Relaxed structures from a DFT study of Al(CH2CHCH2)Cl adsorbed on Al/Ir-terminated IrAl(110)

They can include metastable forms and reference structures, such as a clean host or a free molecule. Learned potentials proposed many of the starting structures, and made any amorphous part.

A slab (Al33C3ClH5Ir32), relaxed in rev-vdW-DF2 with the first 32 atoms held:
74
Lattice="10.4141 0 0 -3.4714 9.8185 0 0 0 22.5" pbc="T T F"
Ir 0.868 1.227 6
Al 3.471 1.227 6
Ir 6.075 1.227 6
Al 8.678 1.227 6
Al 0 3.682 6
Ir 2.603 3.682 6
Al 5.207 3.682 6
Ir 7.81 3.682 6
Ir -0.868 6.136 6
Al 1.736 6.136 6
Ir 4.339 6.136 6
Al 6.943 6.136 6
Al -1.736 8.591 6
Ir 0.868 8.591 6
Al 3.471 8.591 6
Ir 6.075 8.591 6
Al 0 0 8.126
Ir 2.603 0 8.126
Al 5.207 0 8.126
Ir 7.81 0 8.126
Ir -0.868 2.455 8.126
Al 1.736 2.455 8.126
Ir 4.339 2.455 8.126
Al 6.943 2.455 8.126
Al -1.736 4.909 8.126
Ir 0.868 4.909 8.126
Al 3.471 4.909 8.126
Ir 6.075 4.909 8.126
Ir -2.603 7.364 8.126
Al 0 7.364 8.126
Ir 2.603 7.364 8.126
Al 5.207 7.364 8.126
Ir 0.864 1.229 10.195
Ir 6.085 1.222 10.208
Ir 2.604 3.678 10.2
Ir 7.771 3.704 10.232
Ir -0.862 6.132 10.194
Ir 4.368 6.118 10.228
Al -1.719 8.603 10.249
Ir 0.884 8.581 10.195
Ir 6.075 8.599 10.201
Al 3.468 1.216 10.261
Al 8.68 1.232 10.267
Al -0.007 3.675 10.276
Al 5.204 3.677 10.309
Al 1.731 6.123 10.252
Al 6.954 6.139 10.303
Al 3.474 8.595 10.301
Ir 4.304 2.415 12.278
Ir 9.521 2.441 12.274
Ir 0.87 4.916 12.275
Ir 2.6 7.347 12.316
Ir -2.529 7.421 12.262
Ir -0.873 9.814 12.275
Al -1.711 4.92 12.446
Al 5.293 7.36 12.403
Ir 4.349 9.795 12.357
Al 1.706 2.436 12.522
Al 6.928 2.409 12.479
Al 3.45 4.908 12.455
Ir 6.077 4.92 12.454
Al 1.709 9.804 12.515
Al 0 0.017 12.568
Al 0.045 7.39 12.583
Al 3.751 8.245 14.366
C 5.327 5.49 14.542
C 6.513 4.689 14.598
H 4.401 4.935 14.759
H 6.416 3.654 14.939
H 7.43 5.179 14.943
C 5.259 6.931 14.981
H 6.264 7.389 14.982
H 4.917 6.928 16.038
Cl 2.812 9.099 16.087

A slab (Al33C3ClH5Ir32), relaxed in rev-vdW-DF2 with the first 32 atoms held:
74
Lattice="10.4141 0 0 -3.4714 9.8185 0 0 0 22.5" pbc="T T F"
Ir 0.868 1.227 6
Al 3.471 1.227 6
Ir 6.075 1.227 6
Al 8.678 1.227 6
Al 0 3.682 6
Ir 2.603 3.682 6
Al 5.207 3.682 6
Ir 7.81 3.682 6
Ir -0.868 6.136 6
Al 1.736 6.136 6
Ir 4.339 6.136 6
Al 6.943 6.136 6
Al -1.736 8.591 6
Ir 0.868 8.591 6
Al 3.471 8.591 6
Ir 6.075 8.591 6
Al 0 0 8.126
Ir 2.603 0 8.126
Al 5.207 0 8.126
Ir 7.81 0 8.126
Ir -0.868 2.455 8.126
Al 1.736 2.455 8.126
Ir 4.339 2.455 8.126
Al 6.943 2.455 8.126
Al -1.736 4.909 8.126
Ir 0.868 4.909 8.126
Al 3.471 4.909 8.126
Ir 6.075 4.909 8.126
Ir -2.603 7.364 8.126
Al 0 7.364 8.126
Ir 2.603 7.364 8.126
Al 5.207 7.364 8.126
Ir 0.866 1.226 10.198
Ir 6.052 1.242 10.205
Ir 2.584 3.692 10.211
Ir 7.798 3.693 10.213
Ir -0.832 6.105 10.225
Ir 4.353 6.142 10.195
Ir 0.866 8.594 10.197
Ir 6.081 8.586 10.195
Al 3.458 1.216 10.261
Al 8.67 1.22 10.267
Al -0.006 3.673 10.309
Al 5.209 3.687 10.301
Al 1.737 6.149 10.297
Al 6.953 6.141 10.276
Al -1.736 8.581 10.276
Al 3.476 8.609 10.256
Ir 2.603 0.001 12.281
Ir 9.528 2.412 12.281
Ir 4.314 2.464 12.335
Al 3.445 4.966 12.344
Ir 7.813 7.347 12.281
Ir 2.628 7.437 12.268
Ir 4.337 9.805 12.278
Ir 0.862 4.906 12.429
Ir 6.048 4.904 12.371
Al 1.733 2.436 12.473
Al 6.953 2.414 12.501
Al 8.641 4.881 12.506
Al 0.006 7.391 12.458
Al 6.932 9.789 12.525
Al 5.212 0.047 12.574
Al 5.224 7.365 12.565
Al 4.992 3.742 14.377
C 0.957 4.78 14.678
H 0.158 5.487 14.93
H 2.405 6.347 14.935
H 0.724 3.767 15.023
C 2.258 5.262 15.026
C 3.342 4.512 15.531
Cl 6.237 2.971 15.954
H 3.084 3.53 15.956
H 4.027 5.101 16.16

A slab (Al33C3ClH5Ir32), relaxed in rev-vdW-DF2 with the first 32 atoms held:
74
Lattice="10.4141 0 0 -3.4714 9.8185 0 0 0 22.5" pbc="T T F"
Ir 0.868 1.227 6
Al 3.471 1.227 6
Ir 6.075 1.227 6
Al 8.678 1.227 6
Al 0 3.682 6
Ir 2.603 3.682 6
Al 5.207 3.682 6
Ir 7.81 3.682 6
Ir -0.868 6.136 6
Al 1.736 6.136 6
Ir 4.339 6.136 6
Al 6.943 6.136 6
Al -1.736 8.591 6
Ir 0.868 8.591 6
Al 3.471 8.591 6
Ir 6.075 8.591 6
Al 0 0 8.126
Ir 2.603 0 8.126
Al 5.207 0 8.126
Ir 7.81 0 8.126
Ir -0.868 2.455 8.126
Al 1.736 2.455 8.126
Ir 4.339 2.455 8.126
Al 6.943 2.455 8.126
Al -1.736 4.909 8.126
Ir 0.868 4.909 8.126
Al 3.471 4.909 8.126
Ir 6.075 4.909 8.126
Ir -2.603 7.364 8.126
Al 0 7.364 8.126
Ir 2.603 7.364 8.126
Al 5.207 7.364 8.126
Ir 0.875 1.223 10.195
Ir 6.06 1.236 10.213
Ir 2.603 3.667 10.196
Ir 7.789 3.699 10.204
Ir -0.872 6.137 10.197
Ir 4.323 6.152 10.211
Ir 0.909 8.568 10.225
Ir 6.075 8.593 10.198
Al 3.471 1.216 10.276
Al 8.682 1.238 10.267
Al -0.015 3.671 10.256
Al 5.202 3.679 10.301
Al 1.724 6.131 10.297
Al 6.949 6.153 10.261
Al -1.727 8.595 10.276
Al 3.478 8.6 10.309
Ir 2.62 0.003 12.28
Ir 7.844 0.031 12.281
Ir -0.856 2.461 12.277
Ir 0.807 4.862 12.269
Al 3.409 4.916 12.345
Ir 6.058 4.93 12.334
Ir 7.809 7.364 12.281
Ir 4.336 2.482 12.371
Ir 2.604 7.371 12.429
Al 0.023 0.02 12.525
Al 5.22 0.045 12.507
Al 6.984 2.459 12.501
Al -0.024 7.349 12.458
Al 5.224 7.372 12.473
Al 1.741 2.438 12.564
Al 8.635 4.889 12.574
Al 5.081 3.865 14.377
C 2.753 7.323 14.677
H 1.765 5.434 14.942
H 1.817 7.837 14.929
C 2.738 5.937 15.027
H 3.628 7.886 15.022
C 3.811 5.17 15.531
H 4.652 5.746 15.947
Cl 6.221 2.946 15.953
H 3.49 4.332 16.168

A slab (Al33C3ClH5Ir32), relaxed in rev-vdW-DF2 with the first 32 atoms held:
74
Lattice="10.4141 0 0 -3.4714 9.8185 0 0 0 22.5" pbc="T T F"
Ir 0.868 1.227 6
Al 3.471 1.227 6
Ir 6.075 1.227 6
Al 8.678 1.227 6
Al 0 3.682 6
Ir 2.603 3.682 6
Al 5.207 3.682 6
Ir 7.81 3.682 6
Ir -0.868 6.136 6
Al 1.736 6.136 6
Ir 4.339 6.136 6
Al 6.943 6.136 6
Al -1.736 8.591 6
Ir 0.868 8.591 6
Al 3.471 8.591 6
Ir 6.075 8.591 6
Al 0 0 8.126
Ir 2.603 0 8.126
Al 5.207 0 8.126
Ir 7.81 0 8.126
Ir -0.868 2.455 8.126
Al 1.736 2.455 8.126
Ir 4.339 2.455 8.126
Al 6.943 2.455 8.126
Al -1.736 4.909 8.126
Ir 0.868 4.909 8.126
Al 3.471 4.909 8.126
Ir 6.075 4.909 8.126
Ir -2.603 7.364 8.126
Al 0 7.364 8.126
Ir 2.603 7.364 8.126
Al 5.207 7.364 8.126
Ir 0.868 1.225 10.196
Ir 6.081 1.226 10.191
Ir 2.58 3.695 10.203
Ir 7.811 3.681 10.197
Ir -0.846 6.119 10.203
Ir 4.302 6.164 10.233
Ir 0.907 8.569 10.229
Ir 6.074 8.591 10.192
Al 3.47 1.23 10.265
Al 8.682 1.23 10.255
Al -0.014 3.663 10.271
Al 5.205 3.684 10.272
Al 1.742 6.149 10.33
Al 6.947 6.135 10.267
Al -1.732 8.586 10.271
Al 3.478 8.597 10.312
Ir 7.854 0.048 12.275
Ir 4.338 2.448 12.272
Ir 9.529 2.429 12.273
Ir 6.082 4.918 12.273
Ir 7.809 7.356 12.273
Ir -0.854 9.815 12.27
Al 5.216 0.034 12.439
Ir 0.845 4.879 12.361
Al 3.484 4.878 12.439
Al -0.034 7.34 12.447
Al 1.741 2.441 12.501
Al 6.931 2.474 12.542
Al 8.674 4.905 12.536
Ir 2.636 7.391 12.494
Al 5.243 7.381 12.462
Al -3.442 9.81 12.54
C 2.129 8.095 14.538
Al 1.195 4.851 14.733
C 3.135 7.092 14.693
H 2.414 9.135 14.746
H 4.151 7.478 14.868
H 1.119 7.862 14.898
H 3.65 5.093 15.342
C 2.806 5.807 15.412
Cl 0.02 3.892 16.231
H 2.703 6.036 16.489
